Relaxed point defects in Sc3O4F (Cmc21)

Each is one defect in a periodic cell, named by the atoms that it adds and removes. Nearby atoms may have rearranged, and its site needn't be the most stable one. Unless it was free, the lattice is the bulk crystal's, which may come from another functional.

One interstitial H atom (F10HO40Sc30, charge +1), relaxed in r2SCAN:
81
Lattice="0 -10.3374 0 0 0 10.4196 -9.9285 -5.1687 0" pbc="T T T"
Sc -3.996 -11.963 0.562
Sc -7.946 -11.938 0.55
Sc -5.985 -6.789 0.561
Sc -2.032 -6.788 0.552
Sc -0.029 -1.626 0.562
O -5.983 -12.528 0.723
O -7.973 -7.351 0.725
O -3.999 -7.361 0.721
O -0.021 -7.331 0.725
O -2.012 -2.19 0.727
F -4.013 -9.955 1.236
F -7.946 -9.94 1.229
F -5.934 -4.782 1.245
F -2.016 -4.786 1.233
F -0.068 -9.935 1.266
O -7.973 -12.757 2.574
Sc -7.957 -8.334 2.638
Sc -4.004 -8.323 2.638
Sc -0.01 -8.245 2.573
O -5.984 -7.62 2.591
O -1.998 -7.643 2.584
Sc -2.02 -3.161 2.636
Sc -5.993 -3.145 2.636
O -4.004 -2.473 2.594
O -0.024 -2.46 2.602
O -9.425 -14.994 3.993
O -7.974 -9.798 4.019
O -3.965 -9.789 4.013
H -8.441 -4.678 3.984
O -6.247 -4.623 4.017
O -2.014 -4.627 4.017
O -5.988 -12.288 4.392
Sc -7.968 -11.726 4.427
Sc -4.007 -11.731 4.417
O -0.029 -7.162 4.39
O -7.965 -7.135 4.405
O -3.996 -7.105 4.384
Sc -5.985 -6.568 4.422
Sc -2.012 -6.568 4.417
O -2.01 -1.934 4.387
Sc -0.023 -1.507 4.454
Sc -7.949 -8.741 5.786
Sc -3.997 -8.73 5.77
Sc -5.992 -3.553 5.784
Sc -2.031 -3.571 5.777
Sc -0.013 -8.684 5.86
O -5.978 -8.161 5.925
O -1.998 -8.181 5.918
O -4.003 -3.004 5.913
O -0.025 -3 5.919
O -7.971 -13.322 5.954
F -7.963 -10.741 6.447
F -4.022 -10.741 6.438
F -5.89 -5.564 6.432
F -2.005 -5.58 6.438
F -0.161 -0.383 6.384
O -5.979 -13.069 7.795
O -7.971 -7.88 7.786
O -3.991 -7.904 7.791
O -0.022 -7.894 7.794
O -2.012 -2.736 7.786
Sc -7.944 -12.353 7.87
Sc -3.995 -12.365 7.852
Sc -5.973 -7.191 7.852
Sc -2.031 -7.194 7.858
Sc -0.035 -2.025 7.856
O -7.958 -10.88 9.222
O -3.989 -10.902 9.226
O -5.997 -5.726 9.226
O -2.022 -5.728 9.222
O -0.019 -0.551 9.224
O -7.97 -13.563 9.607
Sc -4 -8.964 9.629
Sc -0.025 -8.954 9.637
Sc -7.967 -8.937 9.623
O -5.981 -8.398 9.595
O -2.008 -8.401 9.602
Sc -5.979 -3.791 9.633
Sc -2.014 -3.787 9.627
O -3.996 -3.235 9.599
O -0.029 -3.222 9.596

One interstitial H atom (F10HO40Sc30, atomic moments summing to 0.6 μB), loosely relaxed in r2SCAN:
81
Lattice="0 -10.3374 0 0 0 10.4196 -9.9285 -5.1687 0" pbc="T T T"
Sc -7.981 -11.962 0.567
Sc -4.001 -11.966 0.56
Sc -5.994 -6.795 0.562
Sc -2.02 -6.803 0.568
Sc -0.038 -1.639 0.558
O -5.99 -12.525 0.716
O -7.98 -7.36 0.72
O -4.01 -7.362 0.713
O -0.034 -7.387 0.74
O -2.021 -2.201 0.716
F -4.016 -9.956 1.235
F -7.988 -9.948 1.232
F -5.966 -4.78 1.243
F -2.008 -4.789 1.234
F -0.093 -9.979 1.261
O -7.964 -12.752 2.576
Sc -0.035 -8.36 2.648
Sc -7.98 -8.321 2.647
Sc -4.003 -8.317 2.642
O -5.993 -7.614 2.585
O -2.032 -7.604 2.577
Sc -2.017 -3.155 2.644
Sc -5.996 -3.129 2.636
O -4.007 -2.46 2.586
O -0.036 -2.436 2.588
O -9.065 -14.981 3.99
O -7.989 -9.797 4.015
O -4.046 -9.779 4.018
H -8.079 -4.653 3.991
O -6.198 -4.618 4.017
O -2.018 -4.629 4.013
O -5.984 -12.281 4.393
Sc -7.978 -11.732 4.418
Sc -4 -11.718 4.417
O -0.035 -7.152 4.384
O -7.969 -7.139 4.396
O -4.01 -7.097 4.389
Sc -5.996 -6.575 4.426
Sc -2.016 -6.576 4.416
O -2.028 -1.956 4.383
Sc -0.043 -1.36 4.412
Sc -7.982 -8.724 5.769
Sc -4.002 -8.719 5.774
Sc -0.029 -8.728 5.772
Sc -2.018 -3.555 5.764
Sc -5.995 -3.539 5.788
O -5.994 -8.154 5.933
O -2.034 -8.139 5.941
O -4.007 -2.997 5.924
O -0.036 -2.962 5.908
O -7.961 -13.299 5.955
F -4.005 -10.735 6.444
F -5.928 -5.558 6.44
F -1.99 -5.559 6.449
F -0.101 -0.388 6.405
F -7.995 -10.727 6.454
O -5.986 -13.063 7.803
O -7.981 -7.893 7.792
O -4.01 -7.901 7.803
O -0.035 -7.919 7.784
O -2.018 -2.734 7.791
Sc -0.038 -2.031 7.847
Sc -7.976 -12.365 7.861
Sc -3.998 -12.368 7.853
Sc -5.989 -7.198 7.855
Sc -2.022 -7.2 7.853
O -7.985 -10.895 9.23
O -3.999 -10.902 9.226
O -6.001 -5.728 9.227
O -2.017 -5.735 9.23
O -0.021 -0.563 9.222
O -7.979 -13.577 9.606
Sc -7.979 -8.955 9.627
Sc -4.007 -8.96 9.63
Sc -0.036 -8.961 9.628
O -5.994 -8.408 9.6
O -2.018 -8.414 9.601
Sc -5.991 -3.788 9.632
Sc -2.021 -3.797 9.625
O -4.005 -3.243 9.599
O -0.036 -3.241 9.591

One interstitial H atom (F20HO80Sc60, charge -1), relaxed in r2SCAN:
161
Lattice="-5.9571 5.1687 10.4196 -7.9428 0 -10.4196 -3.9714 -10.3374 10.4196" pbc="T T T"
F -8.105 0.397 -9.169
O -7.935 0.554 -6.378
O -9.926 -1.928 -6
Sc -7.937 -1.381 -5.966
Sc -9.93 -3.542 -4.623
Sc -7.942 1.631 -4.627
O -7.946 -2.985 -4.457
O -9.923 2.194 -4.459
F -9.935 -5.549 -3.961
F -7.94 -0.386 -3.945
F -3.963 -0.399 -3.935
O -9.93 -2.715 -2.598
O -5.955 -2.716 -2.592
O -11.902 2.447 -2.591
Sc -7.943 -2.015 -2.534
O -9.925 -5.708 -1.175
O -3.966 -0.558 -1.163
O -11.898 -0.546 -1.162
O -7.958 -0.548 -1.16
Sc -9.928 -3.779 -0.763
Sc -5.954 -3.781 -0.76
O -11.916 -3.231 -0.795
O -7.941 -3.229 -0.793
O -5.96 1.939 -0.795
O -9.923 1.99 -0.763
Sc -11.88 1.409 -0.736
Sc -7.963 1.408 -0.741
Sc -9.931 -6.799 0.582
Sc -11.915 -1.621 0.586
Sc -7.941 -1.62 0.588
Sc -3.96 -1.622 0.591
Sc -13.872 3.562 0.595
O -11.919 -7.353 0.734
O -7.947 -7.364 0.736
O -9.929 -2.18 0.748
O -5.952 -2.177 0.747
O -1.973 -2.184 0.746
Sc -9.917 3.736 0.678
O -11.904 2.972 0.765
O -7.937 2.953 0.76
F -9.93 -4.777 1.257
F -5.954 -4.775 1.258
F -11.904 0.382 1.275
F -7.941 0.378 1.278
F -3.974 0.389 1.266
Sc -7.941 -8.512 2.54
O -9.936 -7.61 2.594
O -11.918 -2.447 2.612
O -7.942 -2.444 2.613
O -3.968 -2.441 2.615
O -13.895 2.731 2.622
O -9.925 2.739 2.636
O -5.953 2.73 2.622
Sc -11.903 -8.32 2.657
Sc -13.908 -3.141 2.668
Sc -9.929 -3.146 2.668
Sc -5.956 -3.144 2.668
Sc -1.978 -3.136 2.667
Sc -11.904 2.03 2.668
Sc -7.943 2.029 2.667
Sc -3.968 2.032 2.668
O -13.904 -4.608 4.039
O -9.913 -4.618 4.033
O -5.97 -4.615 4.034
O -11.911 0.555 4.044
O -7.939 0.553 4.047
O -3.965 0.56 4.044
O -7.947 -7.169 4.364
O -11.909 -7.102 4.409
Sc -9.9 -6.575 4.411
Sc -5.992 -6.575 4.409
Sc -13.891 -6.549 4.447
O -13.906 -1.929 4.413
O -9.929 -1.936 4.414
O -5.955 -1.934 4.415
Sc -11.918 -1.387 4.445
Sc -7.943 -1.387 4.447
Sc -3.97 -1.38 4.448
O -11.915 3.223 4.435
O -7.936 3.222 4.435
Sc -9.925 3.756 4.473
Sc -7.95 -8.723 5.767
Sc -9.929 -3.555 5.794
Sc -5.958 -3.553 5.793
Sc -13.907 -3.543 5.805
Sc -11.918 1.616 5.805
Sc -7.93 1.616 5.806
Sc -3.958 1.63 5.802
O -9.93 -8.156 5.95
O -5.969 -8.159 5.942
O -11.916 -2.99 5.945
O -7.94 -2.988 5.95
O -3.972 -2.982 5.954
O -9.924 2.159 5.974
O -5.946 2.181 5.964
F -13.901 -5.553 6.473
F -9.898 -5.563 6.462
F -5.987 -5.561 6.461
F -11.929 -0.391 6.464
F -7.933 -0.396 6.472
F -3.968 -0.386 6.472
O -11.916 -7.892 7.822
O -7.952 -7.9 7.814
O -3.988 -7.884 7.803
O -13.906 -2.723 7.816
O -9.924 -2.723 7.809
O -5.954 -2.724 7.82
O -7.93 2.446 7.831
Sc -13.893 -7.177 7.91
Sc -9.934 -7.194 7.875
Sc -5.97 -7.193 7.864
Sc -15.882 -2.016 7.869
Sc -11.93 -2.025 7.875
Sc -7.944 -2.028 7.876
Sc -3.971 -2.016 7.883
Sc -9.92 3.139 7.885
Sc -5.939 3.145 7.887
O -9.968 -5.722 9.246
O -5.965 -5.723 9.244
O -7.937 -0.554 9.249
O -11.922 -0.543 9.244
O -13.897 -5.702 9.265
O -5.917 4.618 9.251
Sc -3.97 -8.942 9.646
O -5.963 -8.399 9.612
O -15.904 -3.189 9.575
O -11.911 -3.198 9.587
O -7.944 -3.232 9.616
O -9.92 1.932 9.631
O -5.943 1.941 9.633
Sc -7.95 -8.949 9.653
Sc -13.913 -3.791 9.731
Sc -9.942 -3.781 9.65
Sc -5.96 -3.784 9.653
Sc -7.927 1.388 9.663
Sc -9.947 -6.779 11.01
Sc -5.964 -6.795 11
Sc -11.918 -1.63 11.002
Sc -7.947 -1.626 11.003
O -7.949 -7.359 11.161
O -9.931 -2.184 11.153
O -5.959 -2.183 11.161
H -14.979 -4.714 11.578
F -12.762 -4.784 11.699
F -9.744 -4.774 11.666
F -5.947 -4.778 11.676
F -7.937 0.389 11.683
O -5.956 -7.601 13.029
O -11.91 -2.432 13.013
O -7.95 -2.439 13.027
Sc -9.948 -3.157 13.072
O -13.925 -4.665 14.464
O -9.946 -4.617 14.457
O -7.944 0.563 14.457
O -7.939 -7.098 14.84
O -9.941 -1.936 14.824
Sc -9.927 -6.553 14.872
Sc -7.956 -1.384 14.857
Sc -9.94 -3.539 16.207
O -7.952 -2.98 16.36
F -9.931 -5.556 16.893
